Relaxed structures: Im-3 IrSb3(110) on F-43m BAs(110)

1 cell of IrSb3(110) on 4 of BAs(110), with [1-1-1] along [1-1-1]; the film is strained by +2.9% and +2.9% in the plane and −1.8% along its normal. The learned potential PET-MAD placed the film on the substrate, for up to three pairs of terminations. DFT then relaxed up to 6 Å on each side of the interface, with the rest of the substrate held and the rest of the film rigid, and the same atoms of each slab alone.

The interface (56 As, 56 B, 16 Ir and 48 Sb atoms), relaxed in r2SCAN+rVV10:
176
Lattice="6.7606 4.7805 0 -6.7606 4.7805 0 0 0 61.44" pbc="T T F"
As -0.004 1.116 6.503
As -3.384 5.897 6.503
As -0.004 5.897 6.503
As 3.377 5.897 6.503
B -1.693 2.119 7.03
B 1.687 2.119 7.03
B -1.693 6.899 7.03
B 1.687 6.899 7.03
As -5.071 3.611 8.345
As -1.69 3.611 8.345
As 1.69 3.611 8.345
As 5.07 3.611 8.345
B -3.381 4.776 8.329
B -0.001 4.776 8.329
B 3.379 4.776 8.329
B -0.001 9.556 8.329
As 0.003 1.188 10.031
B -1.688 2.383 10.048
B 1.693 2.383 10.048
As -3.378 5.969 10.031
As 0.003 5.969 10.031
As 3.383 5.969 10.031
B -1.688 7.164 10.048
B 1.693 7.164 10.048
B 0 0 11.723
As -5.07 3.585 11.723
As -1.69 3.585 11.723
As 1.69 3.585 11.723
As 5.07 3.585 11.723
B -3.38 4.78 11.723
B 0 4.78 11.723
B 3.38 4.78 11.723
As 0 1.195 13.413
B -1.69 2.39 13.413
B 1.69 2.39 13.413
As -3.38 5.976 13.413
As 0 5.976 13.413
As 3.38 5.976 13.413
B -1.69 7.171 13.413
B 1.69 7.171 13.413
B 0 0 15.103
As -5.07 3.585 15.103
As -1.69 3.585 15.103
As 1.69 3.585 15.103
As 5.07 3.585 15.103
B -3.38 4.78 15.103
B 0 4.78 15.103
B 3.38 4.78 15.103
As 0 1.195 16.794
B -1.69 2.39 16.794
B 1.69 2.39 16.794
As -3.38 5.976 16.794
As 0 5.976 16.794
As 3.38 5.976 16.794
B -1.69 7.171 16.794
B 1.69 7.171 16.794
B 0 0 18.484
As -5.07 3.585 18.484
As -1.69 3.585 18.484
As 1.69 3.585 18.484
As 5.07 3.585 18.484
B -3.38 4.78 18.484
B 0 4.78 18.484
B 3.38 4.78 18.484
As 0 1.195 20.174
B -1.69 2.39 20.174
B 1.69 2.39 20.174
As -3.38 5.976 20.174
As 0 5.976 20.174
As 3.38 5.976 20.174
B -1.69 7.171 20.174
B 1.69 7.171 20.174
B 0 0 21.864
As -5.07 3.585 21.864
As -1.69 3.585 21.864
As 1.69 3.585 21.864
As 5.07 3.585 21.864
B -3.38 4.78 21.864
B 0 4.78 21.864
B 3.38 4.78 21.864
As 0 1.195 23.554
B -1.69 2.39 23.554
B 1.69 2.39 23.554
As -3.38 5.976 23.554
As 0 5.976 23.554
As 3.38 5.976 23.554
B -1.69 7.171 23.554
B 1.69 7.171 23.554
As -1.688 3.585 25.244
As 5.076 3.595 25.206
B -3.394 4.776 25.244
B 0.002 4.769 25.231
B 3.382 4.761 25.22
As 1.688 8.358 25.246
B 0.013 0.013 25.273
As 1.687 3.585 25.259
B -1.707 7.144 26.824
B -1.694 2.38 26.93
As -0.019 5.941 26.927
As 3.4 5.939 26.898
As -3.411 5.997 26.92
B 1.7 7.115 26.899
As 0.033 1.233 27.005
B 1.693 2.469 27.016
As -1.665 8.321 28.484
As -1.731 3.565 28.623
B -3.4 4.759 28.58
As 1.741 8.253 28.622
B 0.018 9.45 28.602
B 3.426 4.811 28.651
As 1.703 3.643 28.817
B -0.097 4.941 28.809
Ir -0.487 6.658 30.004
Sb 3.565 6.589 30.194
Sb -2.935 6.154 30.348
Sb -0.154 9.192 30.968
Sb 0.777 2.752 31.72
Sb 0.733 5.621 31.958
Sb 4.353 4.299 32.813
Ir 3.069 6.625 32.779
Ir -3.673 6.709 32.793
Sb -4.757 4.29 32.898
Sb -1.399 2.823 33.794
Sb -1.441 5.723 33.878
Sb -0.18 9.074 34.858
Sb 2.017 2.794 35.035
Sb 2.035 5.82 35.067
Ir -0.284 1.905 36.034
Ir -0.286 6.684 36.034
Sb 4.152 5.813 37.008
Sb -2.609 7.553 37.006
Sb -0.351 4.294 37.221
Sb 0.822 0.97 38.234
Sb 0.828 7.626 38.232
Sb -2.423 4.299 39.229
Sb 1.856 4.293 39.296
Ir -3.662 6.689 39.26
Ir 3.096 6.687 39.26
Sb 5.37 5.75 40.28
Sb -1.381 7.624 40.278
Sb -0.217 4.296 41.297
Sb -4.719 5.823 41.513
Sb 2.042 7.562 41.511
Ir -0.286 1.904 42.482
Ir -0.284 6.685 42.482
Sb -2.609 2.772 43.454
Sb -2.609 5.813 43.455
Sb -0.351 9.074 43.669
Sb 0.828 2.845 44.68
Sb 0.822 5.75 44.681
Sb -4.904 4.292 45.744
Sb 4.337 4.299 45.677
Ir -3.665 6.687 45.707
Ir 3.099 6.689 45.708
Sb -1.381 2.843 46.726
Sb -1.39 5.75 46.728
Sb -0.217 9.076 47.745
Sb 2.042 2.782 47.959
Sb 2.042 5.823 47.961
Ir -0.284 1.905 48.93
Ir -0.286 6.684 48.93
Sb 4.152 5.813 49.903
Sb -2.609 7.553 49.902
Sb -0.348 4.297 50.133
Sb 0.873 0.995 51.119
Sb 0.861 7.651 51.071
Sb -2.457 4.269 52.125
Sb 1.807 4.285 52.244
Ir -3.64 6.68 52.184
Ir 3.035 6.695 52.179
Sb 5.344 5.718 53.062
Sb -1.216 7.621 53.122
Sb -0.35 4.258 54.219
Sb -4.701 5.7 54.41
Sb 1.731 7.593 54.364
Ir -0.194 1.866 55.016

The strained slab of Im-3 IrSb3(110) alone (16 Ir and 48 Sb atoms), relaxed in r2SCAN+rVV10:
64
Lattice="6.7606 4.7805 0 -6.7606 4.7805 0 0 0 38.4" pbc="T T F"
Ir 0.023 6.757 6.7
Sb 2.591 7.272 6.942
Sb -2.355 6.124 7.229
Sb -0.246 9.182 7.396
Sb 0.809 2.661 8.358
Sb 0.785 5.485 8.734
Sb 4.369 4.284 9.396
Ir -3.63 6.694 9.45
Sb -4.826 4.3 9.481
Ir 3.053 6.593 9.496
Sb -1.396 2.748 10.433
Sb -1.47 5.659 10.582
Sb -0.223 9.041 11.482
Sb 2.044 2.763 11.7
Sb 2.057 5.788 11.768
Ir -0.268 1.873 12.699
Ir -0.27 6.653 12.699
Sb 4.168 5.782 13.672
Sb -2.593 7.521 13.671
Sb -0.335 4.263 13.886
Sb 0.838 0.938 14.898
Sb 0.844 7.595 14.896
Sb -2.407 4.268 15.894
Ir -3.646 6.657 15.924
Ir 3.112 6.655 15.924
Sb 1.873 4.261 15.96
Sb 5.387 5.719 16.945
Sb -1.365 7.593 16.943
Sb -0.201 4.264 17.961
Sb -4.703 5.792 18.177
Sb 2.059 7.531 18.175
Ir -0.27 1.872 19.146
Ir -0.268 6.654 19.146
Sb -2.593 2.741 20.118
Sb -2.592 5.782 20.12
Sb -0.335 9.043 20.333
Sb 0.844 2.814 21.344
Sb 0.838 5.719 21.346
Sb 4.354 4.268 22.341
Sb -4.888 4.261 22.408
Ir -3.648 6.655 22.372
Ir 3.115 6.657 22.372
Sb -1.365 2.812 23.391
Sb -1.374 5.719 23.392
Sb -0.201 9.045 24.409
Sb 2.059 2.75 24.623
Sb 2.058 5.792 24.625
Ir -0.268 1.873 25.594
Ir -0.27 6.653 25.594
Sb 4.168 5.782 26.567
Sb -2.593 7.521 26.566
Sb -0.332 4.265 26.797
Sb 0.878 7.619 27.735
Sb 0.889 0.964 27.783
Sb -2.44 4.238 28.79
Ir -3.624 6.648 28.848
Ir 3.052 6.663 28.843
Sb 1.824 4.253 28.909
Sb 5.36 5.686 29.727
Sb -1.199 7.59 29.786
Sb -0.334 4.226 30.883
Sb 1.748 7.562 31.029
Sb -4.684 5.669 31.074
Ir -0.177 1.835 31.68
